Relaxed structures from a DFT study of interstitial O in SnO2 (P42/mnm)

They can include metastable forms and reference structures, such as a clean host or a free molecule. Learned potentials proposed many of the starting structures, and made any amorphous part.

A periodic cell (O81Sn40, charge +2), relaxed in HSE06:
121
Lattice="9.5091 -4.7546 -6.3757 -4.7546 -9.5091 6.3757 -9.5091 4.7546 -6.3757" pbc="T T T"
O 0.868 -0.874 -11.216
O 1.467 -3.256 -9.568
O -1.453 -1.489 -9.582
O -3.326 1.46 -9.562
Sn 0.016 -0.027 -9.54
O -3.831 -5.697 -7.967
O -0.916 -3.869 -7.968
O 3.842 -3.815 -7.962
Sn -2.354 -2.403 -7.962
Sn 2.401 -2.362 -7.96
O -3.786 -0.951 -7.964
O 0.935 -0.925 -7.96
O -5.624 0.806 -7.974
O -3.404 -8.248 -6.646
O -1.499 -6.22 -6.364
O 3.291 -6.201 -6.375
Sn -4.757 -4.752 -6.385
Sn 4.737 -4.757 -6.37
Sn 0.038 -4.739 -6.37
O -3.278 -3.322 -6.363
O 1.469 -3.272 -6.355
O 6.231 -3.33 -6.36
O -6.168 -1.494 -6.38
O -1.427 -1.477 -6.368
Sn -4.708 -0.054 -6.351
Sn -0.001 -0.009 -6.379
O -3.311 1.448 -6.376
O -8.063 1.498 -6.399
Sn 9.122 -4.766 -6.255
O -0.978 -8.605 -4.839
O 3.823 -8.602 -4.778
Sn 7.078 -7.228 -4.756
Sn -7.198 -7.072 -4.766
Sn 2.388 -7.132 -4.778
O -3.855 -5.773 -4.819
O 0.92 -5.675 -4.773
O 5.686 -5.712 -4.8
O -5.667 -3.859 -4.789
O -0.904 -3.846 -4.776
O 3.839 -3.826 -4.755
Sn -7.112 -2.371 -4.789
Sn -2.344 -2.384 -4.777
Sn 2.394 -2.342 -4.759
O -8.548 -0.892 -4.8
O -3.79 -0.932 -4.75
O -5.688 0.89 -4.788
Sn -7.125 2.397 -4.797
O -5.735 -8.525 -4.684
Sn -2.3 -7.075 -4.712
O 0.919 -0.882 -4.741
O -10.94 -1.388 -3.287
O -1.473 -10.935 -3.205
Sn -0.019 -9.487 -3.195
Sn 4.726 -9.534 -3.192
O -3.281 -8.059 -3.212
O 6.199 -8.101 -3.157
O 1.427 -8.035 -3.191
O -6.244 -6.199 -3.182
O 3.317 -6.234 -3.189
Sn -4.774 -4.783 -3.199
Sn 4.805 -4.815 -3.201
Sn -9.501 -4.709 -3.187
Sn 0.027 -4.73 -3.173
O -8.022 -3.294 -3.211
O -3.291 -3.345 -3.225
O -6.204 -1.454 -3.187
Sn -9.453 0.032 -3.207
Sn -4.764 0.001 -3.184
O -3.322 1.466 -3.189
O -1.427 -6.189 -3.149
O 1.45 -3.235 -3.147
O -1.397 -1.476 -3.139
Sn -11.777 -2.23 -1.7
Sn 2.319 -11.857 -1.592
O 0.886 -10.414 -1.59
O -5.673 -8.6 -1.598
O -0.943 -8.573 -1.607
O 3.815 -8.619 -1.598
Sn -7.144 -7.154 -1.597
Sn -2.397 -7.129 -1.588
Sn 2.382 -7.137 -1.596
O -8.589 -5.67 -1.617
O -3.856 -5.697 -1.609
O 0.963 -5.641 -1.591
O -5.667 -3.831 -1.607
O -0.926 -3.829 -1.592
O -10.27 -3.647 -1.602
Sn 2.528 -2.525 -1.576
Sn -7.124 -2.38 -1.599
Sn -2.451 -2.444 -1.615
O -8.591 -0.924 -1.595
O -3.842 -0.935 -1.594
O 0.994 -0.745 -1.389
O -12.283 -4.626 -0.865
O 3.297 -10.988 -0.002
O -1.461 -10.937 0.017
Sn -0.025 -9.465 -0.004
O -3.314 -8.061 -0.01
O 1.448 -8.038 -0.001
O -10.812 -6.339 -0.007
O -6.247 -6.213 -0.007
O -1.458 -6.21 -0.014
Sn -4.794 -4.779 -0.008
Sn 0 -4.757 -0.006
Sn -9.459 -4.749 -0.021
O -3.325 -3.359 -0.001
O -8.023 -3.3 0.008
O -1.547 -1.558 -0.001
O 0.875 -10.406 1.588
O -5.708 -8.565 1.563
O -0.944 -8.57 1.601
Sn -7.173 -7.118 1.59
Sn -2.397 -7.127 1.558
O -3.861 -5.698 1.588
O -8.586 -5.638 1.604
O -0.9 -3.825 1.584
Sn -4.82 -9.412 3.147
O -3.291 -8.029 3.205
O -6.215 -6.246 3.195
O -1.484 -10.916 3.256
O -5.764 -8.631 4.79

A periodic cell (O81Sn40, charge +1, net moment 1 μB), relaxed in HSE06:
121
Lattice="9.5091 -4.7546 -6.3757 -4.7546 -9.5091 6.3757 -9.5091 4.7546 -6.3757" pbc="T T T"
O 0.893 -0.929 -11.194
O 1.487 -3.254 -9.567
O -1.456 -1.496 -9.569
O -3.328 1.466 -9.557
O -0.928 -3.858 -7.973
O 3.834 -3.817 -7.972
Sn -2.374 -2.375 -7.966
Sn 2.406 -2.341 -7.973
O -3.829 -0.922 -7.973
O 0.926 -0.908 -7.981
O -5.673 0.93 -7.962
O -3.796 -5.714 -7.95
O -1.458 -6.206 -6.374
O 3.281 -6.198 -6.377
Sn -4.742 -4.753 -6.364
Sn 4.745 -4.761 -6.377
Sn 0.04 -4.714 -6.374
O -3.293 -3.299 -6.377
O 1.473 -3.267 -6.379
O 6.202 -3.308 -6.383
O -6.183 -1.471 -6.38
O -1.446 -1.471 -6.372
Sn -4.751 -0.005 -6.376
Sn -0.014 -0.014 -6.373
O -3.298 1.446 -6.371
O -8.037 1.469 -6.369
O -3.63 -7.954 -5.836
O -5.811 -8.717 -4.777
O 3.82 -8.605 -4.764
O -0.931 -8.533 -4.799
Sn -7.15 -7.155 -4.782
Sn 2.386 -7.129 -4.778
O 0.902 -5.684 -4.779
O 5.645 -5.702 -4.774
O -3.778 -5.623 -4.753
O -5.689 -3.85 -4.785
O -0.929 -3.853 -4.774
O 3.841 -3.817 -4.785
Sn -7.119 -2.366 -4.788
Sn -2.381 -2.375 -4.778
Sn 2.411 -2.342 -4.786
O -8.546 -0.883 -4.795
O -3.837 -0.922 -4.78
O 0.927 -0.916 -4.774
O -5.662 0.942 -4.787
Sn -7.106 2.399 -4.8
Sn 7.052 -7.201 -4.749
Sn -2.214 -6.944 -4.642
O -10.898 -1.374 -3.328
O -1.457 -10.925 -3.208
Sn -4.758 -9.504 -3.198
Sn 0.005 -9.49 -3.193
Sn 4.739 -9.546 -3.176
O 6.19 -8.098 -3.15
O -3.279 -8.013 -3.196
O 1.451 -8.039 -3.185
O -6.203 -6.25 -3.199
O 3.297 -6.208 -3.185
Sn -9.479 -4.751 -3.204
Sn -4.79 -4.766 -3.18
Sn 4.747 -4.752 -3.185
Sn 0.063 -4.697 -3.166
O -8.033 -3.294 -3.205
O -3.331 -3.32 -3.209
O 1.505 -3.288 -3.207
O -1.485 -1.46 -3.18
O -6.213 -1.443 -3.188
Sn -4.756 0.004 -3.188
Sn -9.446 0.07 -3.215
O -3.298 1.452 -3.176
O -1.385 -6.145 -3.057
Sn -11.684 -2.202 -1.74
Sn 2.373 -11.889 -1.582
O 0.932 -10.42 -1.599
O -5.682 -8.599 -1.599
O -0.924 -8.581 -1.599
O 3.828 -8.622 -1.586
Sn -7.142 -7.147 -1.594
Sn -2.401 -7.144 -1.561
Sn 2.389 -7.131 -1.592
O -8.578 -5.673 -1.598
O -3.855 -5.69 -1.591
O 0.965 -5.64 -1.581
O -5.699 -3.845 -1.591
O -0.909 -3.81 -1.588
O -10.333 -3.746 -1.631
Sn -7.133 -2.371 -1.601
Sn -2.449 -2.444 -1.62
Sn 2.385 -2.374 -1.591
O 0.794 -1.061 -1.593
O -8.609 -0.923 -1.603
O -3.858 -0.941 -1.595
O -12.65 -3.65 -0.571
O 3.34 -11.004 0.016
O -1.441 -10.938 -0.005
Sn 0.017 -9.49 -0.01
O -3.317 -8.074 -0.001
O 1.459 -8.036 -0.004
O -6.228 -6.23 0.006
O -1.459 -6.21 -0.002
O -10.981 -6.141 -0.019
Sn -4.789 -4.783 0.008
Sn -9.485 -4.729 -0.013
Sn 0.003 -4.749 -0.001
O -3.346 -3.355 0.004
O -8.042 -3.287 0.004
O -1.609 -1.563 0.004
Sn -0.215 -0.218 0.002
O 0.931 -10.434 1.579
O -5.671 -8.592 1.61
O -0.909 -8.582 1.584
Sn -2.39 -7.154 1.558
Sn -7.145 -7.146 1.601
O -8.595 -5.664 1.59
O -3.849 -5.702 1.602
O -0.907 -3.802 1.581
O -1.463 -10.923 3.205
Sn -4.744 -9.511 3.202
O -3.243 -8.038 3.195
O -6.206 -6.243 3.2
O -5.678 -8.619 4.822

A periodic cell (O81Sn40), relaxed in HSE06:
121
Lattice="9.5091 -4.7546 -6.3757 -4.7546 -9.5091 6.3757 -9.5091 4.7546 -6.3757" pbc="T T T"
O 0.923 -0.907 -11.173
O 1.466 -3.276 -9.571
O -1.443 -1.492 -9.555
O -3.33 1.473 -9.55
O -3.81 -5.706 -7.964
O -0.93 -3.853 -7.969
O 3.829 -3.826 -7.973
Sn -2.379 -2.379 -7.965
Sn 2.382 -2.365 -7.972
O -3.831 -0.92 -7.972
O 0.917 -0.921 -7.972
O -5.682 0.921 -7.969
O -1.475 -6.229 -6.375
O 3.289 -6.203 -6.377
Sn -4.734 -4.778 -6.357
Sn 0.002 -4.751 -6.374
Sn 4.749 -4.756 -6.378
O -3.299 -3.301 -6.379
O 1.457 -3.297 -6.38
O 6.202 -3.299 -6.386
O -6.199 -1.456 -6.382
O -1.457 -1.468 -6.37
Sn -4.754 0.004 -6.377
Sn -0.014 -0.01 -6.373
O -8.04 1.457 -6.369
O -3.298 1.452 -6.371
O -3.768 -7.737 -5.92
O -5.822 -8.721 -4.753
O -0.939 -8.561 -4.786
O 3.83 -8.594 -4.768
Sn -7.14 -7.159 -4.777
Sn 2.382 -7.133 -4.781
Sn 7.105 -7.15 -4.766
O 0.905 -5.689 -4.783
O 5.662 -5.684 -4.776
O -5.682 -3.831 -4.786
O -0.932 -3.849 -4.775
O 3.838 -3.825 -4.786
Sn -7.119 -2.369 -4.789
Sn -2.39 -2.383 -4.777
Sn 2.39 -2.365 -4.79
O -8.568 -0.906 -4.787
O -3.841 -0.922 -4.784
O 0.918 -0.931 -4.787
O -5.67 0.934 -4.782
Sn -7.116 2.395 -4.794
Sn -2.319 -7.037 -4.686
O -3.769 -5.56 -4.717
O -10.935 -1.417 -3.262
O -1.457 -10.948 -3.195
Sn -4.759 -9.504 -3.19
Sn -0.001 -9.498 -3.196
Sn 4.756 -9.527 -3.178
O 6.202 -8.07 -3.174
O -3.302 -8.033 -3.151
O 1.457 -8.049 -3.187
O -6.199 -6.231 -3.194
O 3.299 -6.212 -3.188
Sn -9.471 -4.768 -3.21
Sn 4.749 -4.752 -3.186
Sn -4.781 -4.733 -3.168
Sn 0.031 -4.734 -3.178
O -8.017 -3.308 -3.208
O -3.324 -3.278 -3.176
O 1.49 -3.317 -3.209
O -6.211 -1.444 -3.184
O -1.481 -1.447 -3.196
Sn -9.483 0.034 -3.202
Sn -4.753 0.003 -3.187
Sn 0.009 -0.006 -3.186
O -3.297 1.458 -3.182
O -1.417 -6.186 -3.116
O -10.298 -3.761 -1.66
Sn -11.785 -2.32 -1.691
Sn 2.383 -11.886 -1.586
O 0.929 -10.426 -1.604
O -5.69 -8.599 -1.591
O -0.921 -8.584 -1.597
O 3.841 -8.611 -1.581
Sn -7.133 -7.135 -1.59
Sn -2.392 -7.135 -1.568
Sn 2.39 -7.139 -1.593
O -8.574 -5.679 -1.594
O -3.841 -5.669 -1.582
O 0.946 -5.663 -1.588
O -5.694 -3.832 -1.576
O -0.912 -3.825 -1.593
Sn -7.142 -2.374 -1.598
Sn -2.393 -2.391 -1.601
Sn 2.371 -2.381 -1.601
O 0.796 -1.07 -1.623
O -8.603 -0.925 -1.601
O -3.838 -0.919 -1.59
O -12.474 -3.774 -0.46
O -1.45 -10.957 -0.008
O 3.303 -10.972 0.019
Sn 0.012 -9.504 -0.013
O -3.31 -8.067 0
O 1.46 -8.046 -0.005
O -10.955 -6.201 -0.023
O -6.211 -6.217 0.007
O -1.452 -6.208 -0.001
Sn -4.762 -4.761 0.013
Sn 0.008 -4.75 -0.002
Sn -9.518 -4.729 -0.019
O -8.049 -3.293 0.006
O -3.315 -3.31 0.005
O -1.507 -1.495 0.005
Sn -0.078 -0.083 -0.001
O 0.929 -10.446 1.576
O -5.678 -8.59 1.6
O -0.902 -8.588 1.579
Sn -7.14 -7.132 1.597
Sn -2.377 -7.147 1.567
O -8.598 -5.664 1.583
O -3.833 -5.685 1.599
O -0.914 -3.82 1.585
O -1.463 -10.943 3.191
O -3.27 -8.061 3.15
O -6.208 -6.221 3.193
O -5.662 -8.593 4.796

A periodic cell (O81Sn40, charge +2), relaxed in DD-r2SCAN (24.3% exact exchange):
121
Lattice="9.4416 -4.7208 -6.343 -4.7208 -9.4416 6.343 -9.4416 4.7208 -6.343" pbc="T T T"
O 0.865 -0.86 -11.163
O 1.452 -3.225 -9.52
O -1.441 -1.468 -9.535
Sn 0.014 -0.019 -9.491
O -3.306 1.455 -9.514
O -3.802 -5.651 -7.927
O -0.913 -3.833 -7.929
O 3.812 -3.778 -7.922
Sn -2.339 -2.378 -7.922
Sn 2.382 -2.338 -7.92
O -3.76 -0.938 -7.924
O 0.928 -0.913 -7.92
O -5.59 0.813 -7.935
O -3.387 -8.17 -6.598
Sn -4.726 -4.711 -6.353
O -8.011 1.493 -6.366
O -1.486 -6.165 -6.331
O 3.267 -6.148 -6.344
Sn 0.034 -4.699 -6.338
Sn 4.702 -4.715 -6.338
O -3.259 -3.292 -6.331
O 6.186 -3.302 -6.328
O 1.454 -3.244 -6.324
O -6.125 -1.474 -6.349
O -1.417 -1.457 -6.336
Sn -4.678 -0.044 -6.32
Sn -0.003 0 -6.347
O -3.291 1.444 -6.344
Sn 9.059 -4.722 -6.223
O -0.977 -8.538 -4.818
O 3.793 -8.532 -4.754
Sn 2.369 -7.074 -4.755
O -3.829 -5.726 -4.796
O 5.645 -5.665 -4.776
O -5.631 -3.822 -4.766
O -0.902 -3.809 -4.753
Sn -2.329 -2.359 -4.753
Sn -7.063 -2.346 -4.766
O -8.487 -0.879 -4.777
O -5.653 0.894 -4.764
Sn -7.077 2.388 -4.774
O -5.696 -8.455 -4.659
Sn 7.026 -7.168 -4.733
Sn -7.147 -7.015 -4.742
Sn -2.29 -7.021 -4.692
O 0.914 -5.628 -4.75
O 3.807 -3.788 -4.731
Sn 2.373 -2.318 -4.736
O -3.763 -0.918 -4.727
O 0.913 -0.869 -4.717
O -10.862 -1.369 -3.271
O -1.463 -10.848 -3.189
Sn 4.691 -9.459 -3.176
Sn -0.021 -9.413 -3.18
O -3.263 -7.997 -3.196
O 1.412 -7.971 -3.176
O 3.294 -6.181 -3.174
O -6.2 -6.145 -3.167
Sn 4.767 -4.772 -3.185
Sn -9.436 -4.668 -3.172
Sn -4.742 -4.74 -3.184
Sn 0.024 -4.69 -3.158
O -7.969 -3.266 -3.196
O -3.272 -3.315 -3.21
O -6.16 -1.435 -3.171
Sn -9.388 0.039 -3.192
Sn -4.733 0.008 -3.168
O -3.301 1.46 -3.173
O 6.151 -8.037 -3.141
O -1.418 -6.138 -3.136
O 1.432 -3.203 -3.132
O -1.385 -1.456 -3.122
Sn -11.691 -2.207 -1.691
Sn 2.302 -11.767 -1.585
O 0.88 -10.335 -1.583
O -5.638 -8.529 -1.59
O -0.941 -8.503 -1.6
O 3.783 -8.549 -1.592
Sn -7.095 -7.096 -1.59
Sn -2.381 -7.07 -1.581
Sn 2.362 -7.079 -1.589
O -3.829 -5.65 -1.602
O -8.527 -5.625 -1.611
O 0.955 -5.595 -1.584
O -5.63 -3.794 -1.6
O -0.925 -3.795 -1.585
O -10.198 -3.612 -1.595
Sn 2.501 -2.493 -1.568
Sn -7.076 -2.356 -1.592
Sn -2.436 -2.42 -1.606
O -8.531 -0.913 -1.588
O -3.814 -0.922 -1.587
O 0.989 -0.736 -1.381
O -12.195 -4.577 -0.852
O -1.451 -10.85 0.015
O 3.275 -10.902 -0.003
Sn -0.027 -9.39 -0.006
O -3.293 -7.998 -0.01
O 1.434 -7.976 -0.003
O -10.737 -6.284 -0.009
O -6.203 -6.16 -0.008
O -1.447 -6.156 -0.015
Sn -9.393 -4.711 -0.023
Sn -4.762 -4.738 -0.009
Sn -0.002 -4.715 -0.007
O -7.97 -3.272 0.008
O -3.306 -3.33 -0.001
O -1.535 -1.537 -0.002
O 0.868 -10.328 1.578
O -5.67 -8.496 1.555
O -0.941 -8.5 1.592
Sn -7.123 -7.061 1.581
Sn -2.382 -7.069 1.55
O -3.834 -5.653 1.58
O -8.525 -5.594 1.596
O -0.898 -3.789 1.575
Sn -4.785 -9.339 3.131
O -1.477 -10.824 3.24
O -3.268 -7.969 3.192
O -6.17 -6.193 3.178
O -5.721 -8.559 4.765

A periodic cell (O81Sn40, charge +1, net moment 1 μB), relaxed in DD-r2SCAN (24.3% exact exchange):
121
Lattice="9.4416 -4.7208 -6.343 -4.7208 -9.4416 6.343 -9.4416 4.7208 -6.343" pbc="T T T"
O 0.897 -0.915 -11.139
O 1.472 -3.232 -9.519
O -1.44 -1.486 -9.52
O -3.306 1.452 -9.507
O -3.768 -5.683 -7.906
O -0.924 -3.831 -7.932
O 3.805 -3.79 -7.932
Sn -2.356 -2.36 -7.925
Sn 2.388 -2.327 -7.933
O -3.799 -0.919 -7.933
O 0.923 -0.904 -7.941
O -5.635 0.923 -7.922
O 6.157 -3.289 -6.352
O -1.449 -6.165 -6.341
O 3.259 -6.153 -6.345
Sn -4.708 -4.721 -6.33
Sn 0.036 -4.685 -6.341
Sn 4.712 -4.728 -6.345
O -3.272 -3.28 -6.345
O 1.459 -3.248 -6.347
O -6.138 -1.46 -6.348
O -1.434 -1.461 -6.338
Sn -4.717 -0.007 -6.344
Sn -0.014 -0.015 -6.34
O -3.276 1.432 -6.338
O -7.983 1.455 -6.336
O -3.629 -7.868 -5.823
O -5.773 -8.657 -4.751
O -0.932 -8.475 -4.777
Sn -7.099 -7.107 -4.757
Sn 2.37 -7.08 -4.754
O 0.896 -5.648 -4.755
O -5.65 -3.821 -4.76
O 3.813 -3.79 -4.761
Sn -7.069 -2.35 -4.764
Sn -2.365 -2.361 -4.753
Sn 2.393 -2.328 -4.762
O -8.484 -0.881 -4.77
O -3.808 -0.919 -4.756
O 0.923 -0.913 -4.75
O -5.624 0.936 -4.763
Sn -7.056 2.382 -4.776
O 3.792 -8.543 -4.738
Sn 7.005 -7.149 -4.726
O 5.607 -5.664 -4.749
O -3.747 -5.579 -4.725
O -0.926 -3.828 -4.749
Sn -2.204 -6.896 -4.619
O -10.821 -1.366 -3.309
O -1.444 -10.848 -3.191
Sn 4.708 -9.48 -3.159
Sn -4.723 -9.438 -3.181
Sn 0.004 -9.424 -3.178
O -3.261 -7.958 -3.182
O 1.438 -7.985 -3.17
O -6.156 -6.204 -3.183
O 3.275 -6.164 -3.169
Sn -9.409 -4.722 -3.189
Sn -4.756 -4.731 -3.162
Sn 4.713 -4.72 -3.169
O -7.976 -3.275 -3.189
O -3.309 -3.297 -3.191
O 1.493 -3.269 -3.192
O -6.167 -1.432 -3.171
O -1.472 -1.447 -3.164
Sn -4.722 0.002 -3.171
Sn 0.01 -0.004 -3.159
Sn -9.382 0.067 -3.199
O -3.275 1.437 -3.159
O 6.147 -8.044 -3.134
Sn 0.061 -4.668 -3.15
O -1.374 -6.104 -3.041
Sn -11.602 -2.196 -1.729
Sn 2.358 -11.806 -1.573
O 0.929 -10.349 -1.592
O 3.8 -8.561 -1.577
O -5.643 -8.538 -1.591
O -0.921 -8.52 -1.591
Sn -7.09 -7.098 -1.585
Sn -2.384 -7.094 -1.553
Sn 2.372 -7.083 -1.584
O -3.825 -5.652 -1.582
O -8.514 -5.637 -1.589
O 0.961 -5.605 -1.573
O -5.661 -3.816 -1.58
O -0.904 -3.783 -1.581
O -10.256 -3.719 -1.625
Sn -7.084 -2.356 -1.593
Sn -2.429 -2.426 -1.61
Sn 2.366 -2.36 -1.585
O 0.79 -1.058 -1.588
O -8.548 -0.921 -1.596
O -3.828 -0.937 -1.586
O -12.535 -3.649 -0.544
O -1.429 -10.861 -0.006
O 3.319 -10.926 0.018
Sn 0.017 -9.425 -0.011
O -3.294 -8.02 -0.001
O 1.447 -7.983 -0.004
O -6.182 -6.185 0.006
O -1.446 -6.165 -0.002
O -10.901 -6.099 -0.022
Sn -4.754 -4.75 0.01
Sn -9.418 -4.697 -0.014
Sn 0.003 -4.716 -0.002
O -7.987 -3.267 0.005
O -3.322 -3.333 0.004
O -1.591 -1.549 0.004
Sn -0.205 -0.21 0.001
O 0.926 -10.364 1.569
O -5.631 -8.53 1.601
O -0.904 -8.522 1.576
Sn -7.094 -7.097 1.593
Sn -2.371 -7.105 1.551
O -3.819 -5.666 1.595
O -8.533 -5.627 1.581
O -0.903 -3.776 1.572
O -1.45 -10.846 3.188
O -3.221 -7.989 3.182
O -6.16 -6.198 3.184
O -5.631 -8.55 4.798

A periodic cell (O81Sn40), relaxed in DD-r2SCAN (24.3% exact exchange):
121
Lattice="9.4416 -4.7208 -6.343 -4.7208 -9.4416 6.343 -9.4416 4.7208 -6.343" pbc="T T T"
O 0.92 -0.901 -11.116
O 1.452 -3.256 -9.522
O -1.43 -1.481 -9.505
Sn -0.006 0.003 -9.517
O -3.309 1.46 -9.5
O -3.783 -5.671 -7.924
O -0.927 -3.826 -7.928
O 3.799 -3.799 -7.932
Sn -2.363 -2.364 -7.924
Sn 2.364 -2.35 -7.931
O -3.803 -0.916 -7.931
O 0.912 -0.917 -7.931
O -5.645 0.914 -7.928
O 6.155 -3.279 -6.354
O -1.464 -6.186 -6.342
O 3.266 -6.159 -6.345
Sn -4.701 -4.746 -6.324
Sn 0 -4.719 -6.341
Sn 4.715 -4.724 -6.345
O -3.279 -3.281 -6.347
O 1.444 -3.277 -6.347
O -1.446 -1.457 -6.337
O -6.154 -1.445 -6.349
Sn -4.721 0.003 -6.344
Sn -0.015 -0.011 -6.34
O -7.986 1.443 -6.335
O -3.277 1.439 -6.338
O -3.751 -7.678 -5.895
O -0.937 -8.501 -4.761
Sn -7.09 -7.11 -4.752
Sn 2.364 -7.084 -4.757
O 0.899 -5.653 -4.759
O 5.623 -5.646 -4.751
O -5.643 -3.803 -4.762
O -0.929 -3.823 -4.75
O 3.808 -3.798 -4.761
Sn -7.069 -2.353 -4.764
Sn -2.375 -2.368 -4.752
Sn 2.372 -2.35 -4.765
O -8.506 -0.904 -4.762
O -3.813 -0.919 -4.76
O 0.913 -0.927 -4.762
O -5.632 0.928 -4.757
Sn -7.066 2.377 -4.769
O -5.783 -8.659 -4.728
O 3.801 -8.532 -4.743
Sn 7.055 -7.099 -4.742
Sn -2.305 -6.99 -4.663
O -3.739 -5.523 -4.691
O -1.446 -10.87 -3.178
Sn 4.722 -9.46 -3.161
Sn -0.001 -9.433 -3.179
O 1.444 -7.996 -3.17
O 6.156 -8.016 -3.158
O -6.154 -6.186 -3.178
O 3.277 -6.168 -3.171
Sn -9.404 -4.736 -3.194
Sn -4.748 -4.7 -3.151
Sn 0.029 -4.703 -3.161
Sn 4.714 -4.72 -3.169
O -7.962 -3.289 -3.192
O -3.303 -3.257 -3.158
O 1.477 -3.297 -3.193
O -10.858 -1.406 -3.244
O -6.166 -1.434 -3.167
O -1.469 -1.436 -3.181
Sn -9.417 0.032 -3.186
Sn -4.719 0.001 -3.17
Sn 0.008 -0.008 -3.17
O -3.275 1.444 -3.165
O -3.283 -7.978 -3.137
O -1.406 -6.144 -3.1
O -10.226 -3.733 -1.652
Sn -11.703 -2.307 -1.681
Sn 2.366 -11.803 -1.578
O 0.924 -10.356 -1.595
O -5.652 -8.538 -1.582
O -0.918 -8.523 -1.589
O 3.812 -8.549 -1.573
Sn -7.083 -7.085 -1.582
Sn -2.375 -7.085 -1.56
Sn 2.372 -7.09 -1.585
O -8.512 -5.641 -1.585
O -3.812 -5.632 -1.574
O 0.941 -5.627 -1.579
O -5.656 -3.804 -1.567
O -0.908 -3.797 -1.585
Sn -7.093 -2.359 -1.59
Sn -2.375 -2.374 -1.591
Sn 2.352 -2.366 -1.593
O 0.792 -1.065 -1.615
O -8.542 -0.922 -1.592
O -3.809 -0.916 -1.582
O -12.381 -3.757 -0.451
O -1.439 -10.879 -0.007
O 3.28 -10.894 0.019
Sn 0.011 -9.439 -0.012
O -3.289 -8.012 0
O 1.447 -7.993 -0.005
O -10.876 -6.157 -0.024
O -6.166 -6.172 0.007
O -1.44 -6.164 -0.001
Sn -9.453 -4.697 -0.019
Sn -4.729 -4.728 0.013
Sn 0.007 -4.718 -0.002
O -7.996 -3.273 0.007
O -3.293 -3.29 0.005
O -1.494 -1.482 0.005
Sn -0.074 -0.08 -0.001
O 0.923 -10.375 1.567
O -5.64 -8.528 1.592
O -0.898 -8.526 1.571
Sn -7.09 -7.082 1.589
Sn -2.36 -7.098 1.56
O -8.536 -5.627 1.575
O -3.804 -5.648 1.591
O -0.911 -3.792 1.576
O -3.249 -8.009 3.137
O -1.452 -10.865 3.175
O -6.163 -6.175 3.176
O -5.622 -8.529 4.772

A periodic cell (O81Sn40, charge +2), relaxed in r2SCAN:
121
Lattice="9.5192 -4.7596 -6.4013 -4.7596 -9.5192 6.4013 -9.5192 4.7596 -6.4013" pbc="T T T"
O 0.873 -0.865 -11.265
O 1.464 -3.251 -9.608
O -1.454 -1.482 -9.622
Sn 0.014 -0.021 -9.579
O -3.334 1.47 -9.601
O -3.837 -5.693 -8.001
O -0.921 -3.866 -8.002
O 3.844 -3.81 -7.995
Sn -2.359 -2.397 -7.995
Sn 2.401 -2.357 -7.993
O -3.791 -0.943 -7.997
O 0.935 -0.92 -7.992
O -5.637 0.817 -8.008
O -3.417 -8.211 -6.643
O -1.498 -6.215 -6.39
O 3.294 -6.199 -6.402
Sn 4.741 -4.754 -6.396
Sn -4.765 -4.747 -6.412
Sn 0.034 -4.738 -6.397
O -3.285 -3.317 -6.39
O 1.467 -3.27 -6.383
O 6.239 -3.329 -6.386
O -6.176 -1.487 -6.407
O -1.429 -1.469 -6.395
Sn -4.717 -0.044 -6.379
Sn -0.002 0 -6.405
O -8.077 1.506 -6.424
O -3.318 1.457 -6.402
Sn 9.136 -4.76 -6.28
O -0.982 -8.612 -4.86
O 3.824 -8.602 -4.799
Sn 7.084 -7.226 -4.777
Sn -7.206 -7.073 -4.786
Sn 2.389 -7.131 -4.798
O -3.864 -5.772 -4.84
O 0.921 -5.674 -4.793
O 5.691 -5.709 -4.821
O -5.678 -3.854 -4.809
O -0.909 -3.841 -4.797
O 3.84 -3.821 -4.774
Sn -7.122 -2.366 -4.809
Sn -2.348 -2.377 -4.797
Sn 2.393 -2.338 -4.78
O -8.557 -0.886 -4.821
O -3.795 -0.924 -4.77
O 0.921 -0.877 -4.764
O -5.698 0.901 -4.808
Sn -7.135 2.408 -4.818
O -5.742 -8.525 -4.7
Sn -2.313 -7.084 -4.74
O -10.952 -1.382 -3.302
O -1.476 -10.939 -3.219
Sn -0.021 -9.49 -3.208
Sn 4.729 -9.535 -3.206
O -3.289 -8.064 -3.224
O 6.202 -8.101 -3.17
O 1.425 -8.036 -3.205
O -6.252 -6.196 -3.196
O -1.432 -6.192 -3.168
O 3.32 -6.232 -3.202
Sn -4.78 -4.78 -3.214
Sn 4.806 -4.811 -3.214
Sn -9.514 -4.708 -3.201
Sn 0.021 -4.731 -3.188
O -8.036 -3.291 -3.224
O -3.298 -3.342 -3.24
O 1.442 -3.229 -3.162
O -1.399 -1.471 -3.151
O -6.212 -1.447 -3.201
Sn -9.465 0.039 -3.221
Sn -4.771 0.009 -3.198
O -3.326 1.472 -3.201
Sn -11.792 -2.223 -1.706
Sn 2.322 -11.863 -1.599
O 0.886 -10.419 -1.597
O -5.683 -8.601 -1.605
O -0.947 -8.574 -1.614
O 3.813 -8.619 -1.606
Sn -7.153 -7.155 -1.605
Sn -2.4 -7.128 -1.597
Sn 2.381 -7.137 -1.603
O -8.597 -5.67 -1.625
O -3.861 -5.696 -1.616
O 0.962 -5.64 -1.599
O -5.675 -3.825 -1.615
O -0.933 -3.828 -1.6
O -10.283 -3.642 -1.605
Sn 2.519 -2.516 -1.584
Sn -7.133 -2.375 -1.607
Sn -2.456 -2.439 -1.621
O -8.601 -0.919 -1.603
O -3.847 -0.928 -1.601
O 0.983 -0.759 -1.403
O -12.286 -4.612 -0.86
O 3.301 -10.992 -0.002
O -1.463 -10.941 0.015
Sn -0.027 -9.468 -0.005
O -3.32 -8.062 -0.012
O 1.446 -8.04 -0.002
O -10.822 -6.338 -0.012
O -6.255 -6.212 -0.008
O -1.46 -6.209 -0.015
Sn -9.466 -4.75 -0.02
Sn -4.801 -4.777 -0.009
Sn -0.003 -4.754 -0.007
O -3.332 -3.356 -0.001
O -8.033 -3.297 0.008
O -1.546 -1.553 -0.002
O 0.874 -10.412 1.594
O -5.715 -8.568 1.57
O -0.948 -8.571 1.607
Sn -7.179 -7.121 1.596
Sn -2.402 -7.128 1.564
O -3.866 -5.697 1.594
O -8.593 -5.64 1.612
O -0.904 -3.82 1.589
Sn -4.822 -9.419 3.161
O -3.295 -8.031 3.219
O -6.22 -6.245 3.207
O -1.492 -10.914 3.269
O -5.764 -8.627 4.81
